Relaxed crystal structures

ScTaC (P-3m1), relaxed in PBEsol:
{"group": "P-3m1", "cell": {"a": 3.151, "c": 10.511}, "sites": [["Ta", "2d", "1/3", "2/3", 0.1159], ["C", "2c", 0, 0, 0.2296], ["Sc", "2d", "2/3", "1/3", 0.3534]]}
